Relaxed surfaces of ZrVO4 (P2/c)

Miller indices refer to the conventional cell with roughly a = 4.9 Å, b = 5.2 Å, c = 5.1 Å, beta = 97.3°. A slab's termination, or an adsorbate's site, needn't be the most stable one. Unless it was free, the lattice is the bulk crystal's, which may come from another functional.

A (010) slab with H added as an adsorbate (1 H, 32 O, 8 V and 8 Zr atoms, net moment 1 μB), relaxed in r2SCAN+U with the first 16 atoms held:
49
Lattice="5.0218 0 0 1.1864 9.6578 0 0 0 24.4702" pbc="T T F"
O 2.946 3.554 6.171
O 3.539 8.383 6.171
O 4.969 1.428 6.259
O 5.562 6.257 6.259
Zr 1.07 0.158 7.16
V 3.841 2.609 7.239
Zr 1.663 4.987 7.16
V 4.434 7.438 7.24
O 2.666 1.221 7.938
O 3.259 6.05 7.938
O 5.332 3.655 7.951
O 5.925 8.484 7.951
O 0.17 1.254 8.841
O 2.906 3.544 8.773
O 0.763 6.083 8.841
O 3.499 8.373 8.773
V 1.514 2.405 9.397
V 2.109 7.232 9.399
Zr 4.336 4.826 9.743
Zr 4.928 9.653 9.739
O 2.173 1.153 10.523
O 0.929 3.7 10.518
O 2.764 5.98 10.535
O 1.517 8.515 10.527
O 4.68 1.139 11.444
O 4.031 8.526 11.425
O 3.45 3.705 11.451
O 5.265 5.978 11.453
Zr 1.834 4.832 12.225
Zr 2.428 9.647 12.226
V 4.045 2.402 12.563
V 4.675 7.268 12.572
O 2.676 1.286 13.137
O 0.44 3.507 13.173
O 3.284 6.109 13.199
O 6.002 8.387 13.219
O 0.186 1.202 14.017
O 2.878 3.648 14.02
O 0.791 5.981 13.985
O 3.454 8.506 13.951
V 2.176 7.199 14.616
V 1.414 2.546 14.693
Zr 3.635 0.12 14.79
Zr 4.277 4.915 14.808
O 2.509 1.374 15.722
O 0.53 3.505 15.778
O 3.203 6.173 15.826
O 6.022 8.405 15.882
H 1.168 8.33 16.825

A (010) slab with H added as an adsorbate (1 H, 32 O, 8 V and 8 Zr atoms, net moment 1 μB), relaxed in r2SCAN+U with the first 16 atoms held:
49
Lattice="5.0218 0 0 1.1864 9.6578 0 0 0 24.4702" pbc="T T F"
O 2.946 3.554 6.171
O 3.539 8.383 6.171
O 4.969 1.428 6.259
O 5.562 6.257 6.259
Zr 1.07 0.158 7.16
V 3.841 2.609 7.239
Zr 1.663 4.987 7.16
V 4.434 7.438 7.24
O 2.666 1.221 7.938
O 3.259 6.05 7.938
O 5.332 3.655 7.951
O 5.925 8.484 7.951
O 0.17 1.254 8.841
O 2.906 3.544 8.773
O 0.763 6.083 8.841
O 3.499 8.373 8.773
V 1.512 2.404 9.398
V 2.108 7.234 9.397
Zr 4.333 4.825 9.731
Zr 4.932 9.654 9.75
O 0.921 3.691 10.515
O 2.758 5.975 10.519
O 1.522 8.522 10.525
O 2.177 1.159 10.55
O 3.426 3.686 11.421
O 5.254 5.958 11.44
O 4.673 1.137 11.455
O 4.037 8.528 11.453
Zr 1.25 0.019 12.23
Zr 1.833 4.829 12.221
V 4.021 2.424 12.567
V 4.627 7.219 12.562
O 3.24 6.145 13.132
O 5.396 3.54 13.169
O 6.033 8.36 13.19
O 2.712 1.248 13.251
O 2.854 3.674 13.945
O 0.227 1.134 13.989
O 0.793 6.011 13.992
O 3.488 8.458 14.025
V 1.438 2.528 14.633
V 2.072 7.287 14.688
Zr 4.974 9.627 14.748
Zr 4.306 4.853 14.824
O 3.127 6.181 15.716
O 5.415 3.528 15.804
O 1.149 8.288 15.767
O 2.651 1.294 15.911
H 2.651 1.503 16.849

A (010) slab with H added as an adsorbate (1 H, 32 O, 8 V and 8 Zr atoms, net moment 1 μB), relaxed in r2SCAN+U with the first 16 atoms held:
49
Lattice="5.0218 0 0 1.1864 9.6578 0 0 0 24.4702" pbc="T T F"
O 2.946 3.554 6.171
O 3.539 8.383 6.171
O 4.969 1.428 6.259
O 5.562 6.257 6.259
Zr 1.07 0.158 7.16
V 3.841 2.609 7.239
Zr 1.663 4.987 7.16
V 4.434 7.438 7.24
O 2.666 1.221 7.938
O 3.259 6.05 7.938
O 5.332 3.655 7.951
O 5.925 8.484 7.951
O 0.17 1.254 8.841
O 2.906 3.544 8.773
O 0.763 6.083 8.841
O 3.499 8.373 8.773
V 1.512 2.406 9.398
V 2.106 7.234 9.397
Zr 4.335 4.822 9.742
Zr 4.929 9.654 9.74
O 2.175 1.161 10.538
O 0.929 3.697 10.519
O 2.761 5.974 10.529
O 1.521 8.525 10.508
O 4.672 1.133 11.445
O 3.442 3.687 11.445
O 4.026 8.524 11.432
O 5.254 5.957 11.465
Zr 1.259 0.02 12.228
Zr 1.855 4.835 12.227
V 4.036 2.393 12.575
V 4.668 7.26 12.561
O 6.03 8.379 13.131
O 2.702 1.281 13.228
O 5.426 3.553 13.195
O 3.245 6.161 13.179
O 0.231 1.16 13.957
O 2.898 3.683 13.982
O 0.812 6.02 14.019
O 3.494 8.467 14.011
V 1.516 2.466 14.616
V 2.279 7.117 14.694
Zr 4.435 4.754 14.807
Zr 5.071 9.543 14.787
O 1.175 8.284 15.716
O 0.481 3.498 15.826
O 3.163 6.166 15.783
O 2.701 1.271 15.885
H 2.614 1.416 16.83

A (010) slab (32 O, 8 V and 8 Zr atoms), relaxed in r2SCAN+U with the first 16 atoms held:
48
Lattice="5.0218 0 0 1.1864 9.6578 0 0 0 24.4702" pbc="T T F"
O 2.946 3.554 6.171
O 3.539 8.383 6.171
O 4.969 1.428 6.259
O 5.562 6.257 6.259
Zr 1.07 0.158 7.16
V 3.841 2.609 7.239
Zr 1.663 4.987 7.16
V 4.434 7.438 7.24
O 2.666 1.221 7.938
O 3.259 6.05 7.938
O 5.332 3.655 7.951
O 5.925 8.484 7.951
O 0.17 1.254 8.841
O 2.906 3.544 8.773
O 0.763 6.083 8.841
O 3.499 8.373 8.773
V 1.513 2.405 9.399
V 2.107 7.234 9.399
Zr 4.335 4.822 9.74
Zr 4.928 9.651 9.74
O 2.175 1.152 10.534
O 0.926 3.697 10.509
O 2.768 5.98 10.534
O 1.519 8.526 10.509
O 3.428 3.684 11.436
O 4.022 8.514 11.437
O 4.68 1.139 11.461
O 5.272 5.967 11.462
Zr 1.27 0.013 12.231
Zr 1.863 4.841 12.231
V 4.092 2.43 12.571
V 4.685 7.259 12.571
O 5.433 3.583 13.128
O 6.027 8.411 13.128
O 2.702 1.289 13.2
O 3.294 6.12 13.198
O 0.276 1.18 14.019
O 2.94 3.613 14.033
O 0.866 6.009 14.021
O 3.535 8.441 14.034
V 1.765 2.225 14.732
V 2.359 7.053 14.732
Zr 4.535 4.677 14.811
Zr 5.129 9.507 14.811
O 0.64 3.409 15.713
O 1.233 8.237 15.711
O 2.661 1.281 15.801
O 3.253 6.108 15.801
